Relaxed structures from a DFT study of a free-standing 1.46 nm diameter [111] nanowire of PtAl (P213); 98 atoms per repeat

They can include metastable forms, forms that only their symmetry keeps from distorting, and reference structures, such as a clean host or a free molecule. Many lattices were held, and may come from another functional.

A wire (49 Al and 49 Pt atoms), relaxed in PBEsol:
98
Lattice="8.4479 0 0 0 24.8 0 0 -12.4 21.4774" pbc="T F F"
Al 7.021 6.128 3.963
Pt 1.096 6.161 4.171
Pt 7.955 8.392 4.709
Pt 5.191 4.619 4.758
Pt 5.205 7.619 4.976
Pt 2.429 3.722 5.088
Al 3.271 6.085 5.398
Pt 7.981 4.34 5.556
Pt 2.383 8.47 5.574
Al 6.089 9.862 5.614
Al 0.649 2.082 5.651
Al 6.078 2.86 6.245
Al 3.237 10.748 6.306
Al 0.475 6.863 6.352
Al 3.256 1.869 6.642
Al 0.462 9.788 6.551
Al 6.048 5.87 6.672
Al 7.266 11.965 7.248
Al 1.493 4.277 7.294
Al 4.3 8.226 7.26
Pt 1.285 0.463 7.403
Pt 4.124 4.227 7.387
Pt 6.926 8.21 7.425
Pt 1.285 11.957 7.438
Al 7.266 0.294 7.491
Pt 2.417 6.57 7.943
Pt 5.227 10.718 7.906
Pt 8.014 2.733 8.023
Pt 5.227 1.488 8.243
Pt 7.989 5.619 8.36
Pt 2.356 9.476 8.422
Al 3.237 0.087 9.016
Al 6.03 3.98 8.998
Pt 5.191 6.456 9.029
Al 3.256 11.913 9.037
Pt 2.356 2.556 9.06
Al 0.456 7.913 9.066
Pt 8.014 10.285 9.094
Al 0.462 0.78 9.725
Al 3.264 4.854 9.694
Al 6.03 8.818 9.687
Al 0.649 12.665 9.716
Al 6.089 -0.069 10.13
Al 0.456 3.894 10.091
Al 3.264 7.778 10.095
Al 6.078 11.762 10.093
Al 4.3 2.175 10.723
Pt 6.926 2.325 10.655
Pt 1.323 6.2 10.739
Al 7.122 6.2 10.739
Pt 4.124 10.089 10.706
Al 1.493 10.145 10.795
Pt 2.383 0.592 11.355
Pt 5.191 4.592 11.372
Pt 7.989 8.55 11.425
Pt 2.429 12.333 11.418
Pt 7.981 11.618 11.719
Pt 2.417 3.594 11.816
Pt 5.191 7.553 11.815
Pt 7.955 -0.118 11.855
Pt 5.205 0.5 12.392
Al 0.475 2.07 12.358
Pt 7.989 4.431 12.431
Al 3.264 5.969 12.427
Pt 5.191 12.17 12.36
Pt 2.417 8.436 12.457
Al 6.048 9.887 12.487
Al 6.048 2.843 13.058
Al 0.456 6.792 13.059
Al 3.271 10.883 13.309
Al 3.271 1.632 13.509
Al 6.03 5.802 13.532
Al 0.475 9.668 13.506
Pt 1.096 11.907 13.989
Pt 1.096 0.532 14.057
Al 1.493 4.179 14.127
Pt 4.124 4.283 14.123
Pt 6.926 8.065 14.137
Al 7.021 12.104 14.064
Al 7.021 0.368 14.189
Al 4.3 8.199 14.233
Pt 2.356 6.568 14.734
Pt 5.205 10.482 14.849
Pt 7.981 2.642 14.941
Pt 5.191 1.811 15.098
Pt 8.014 5.581 15.099
Pt 2.383 9.538 15.287
Pt 2.429 2.546 15.71
Pt 7.955 10.326 15.652
Al 6.078 3.978 15.878
Al 0.462 8.032 15.94
Pt 5.227 6.395 16.068
Al 3.256 4.817 16.538
Al 6.089 8.807 16.473
Al 0.649 3.853 16.849
Al 3.237 7.765 16.894
Pt 1.285 6.18 17.375
Al 7.266 6.341 17.477

A wire (49 Al and 49 Pt atoms), relaxed in r2SCAN:
98
Lattice="8.4479 0 0 0 24.8 0 0 -12.4 21.4774" pbc="T F F"
Al 7.027 6.134 3.96
Pt 1.101 6.175 4.14
Pt 5.19 4.627 4.737
Pt 7.957 8.415 4.685
Pt 5.198 7.616 4.954
Pt 2.431 3.691 5.084
Al 3.26 6.078 5.396
Pt 7.977 4.332 5.532
Pt 2.389 8.493 5.56
Al 6.094 9.853 5.616
Al 0.653 2.07 5.665
Al 6.072 2.874 6.246
Al 0.479 6.87 6.325
Al 3.234 10.753 6.325
Al 0.47 9.803 6.54
Al 3.249 1.851 6.65
Al 6.041 5.869 6.661
Al 4.3 8.236 7.245
Al 7.272 11.967 7.237
Al 1.489 4.274 7.278
Pt 1.28 0.425 7.391
Pt 4.134 4.214 7.386
Pt 6.935 8.214 7.418
Pt 1.28 11.987 7.412
Al 7.272 0.284 7.495
Pt 2.413 6.564 7.925
Pt 5.232 10.744 7.886
Pt 8.006 2.727 8.011
Pt 5.232 1.458 8.23
Pt 7.987 5.624 8.352
Pt 2.351 9.475 8.428
Al 3.234 0.102 9.003
Al 6.034 3.98 8.999
Pt 5.188 6.465 9.022
Al 3.249 11.916 9.017
Pt 2.351 2.562 9.058
Al 0.455 7.918 9.067
Pt 8.006 10.299 9.095
Al 0.47 0.762 9.718
Al 3.264 4.851 9.695
Al 6.034 8.817 9.686
Al 0.653 12.659 9.699
Al 6.094 -0.063 10.136
Al 0.455 3.894 10.087
Al 3.264 7.779 10.093
Al 6.072 11.754 10.105
Al 4.3 2.157 10.723
Pt 6.935 2.317 10.655
Pt 1.332 6.2 10.739
Al 7.123 6.2 10.739
Pt 4.134 10.096 10.695
Al 1.489 10.16 10.801
Pt 2.389 0.568 11.343
Pt 5.188 4.581 11.368
Pt 7.987 8.555 11.433
Pt 2.431 12.351 11.394
Pt 7.977 11.643 11.725
Pt 7.957 -0.15 11.848
Pt 2.413 3.581 11.831
Pt 5.188 7.554 11.826
Pt 5.198 0.482 12.405
Al 0.479 2.042 12.365
Pt 7.987 4.421 12.431
Al 3.264 5.97 12.429
Pt 5.19 12.185 12.377
Pt 2.413 8.455 12.461
Al 6.041 9.897 12.492
Al 6.041 2.833 13.064
Al 0.455 6.788 13.062
Al 3.26 10.888 13.305
Al 3.26 1.634 13.516
Al 6.034 5.803 13.531
Al 0.479 9.688 13.526
Pt 1.101 11.927 14.017
Pt 1.101 0.498 14.06
Al 1.489 4.166 14.137
Pt 4.134 4.29 14.135
Pt 6.935 8.069 14.143
Al 7.027 12.104 14.071
Al 7.027 0.362 14.186
Al 4.3 8.208 14.248
Pt 2.351 6.563 14.73
Pt 5.198 10.502 14.857
Pt 7.977 2.625 14.96
Pt 5.19 1.789 15.102
Pt 8.006 5.574 15.11
Pt 2.389 9.539 15.314
Pt 2.431 2.557 15.739
Pt 7.957 10.336 15.683
Al 6.072 3.972 15.866
Al 0.47 8.034 15.958
Pt 5.232 6.398 16.1
Al 3.249 4.833 16.549
Al 6.094 8.81 16.464
Al 0.653 3.871 16.852
Al 3.234 7.746 16.888
Pt 1.28 6.188 17.414
Al 7.272 6.349 17.484
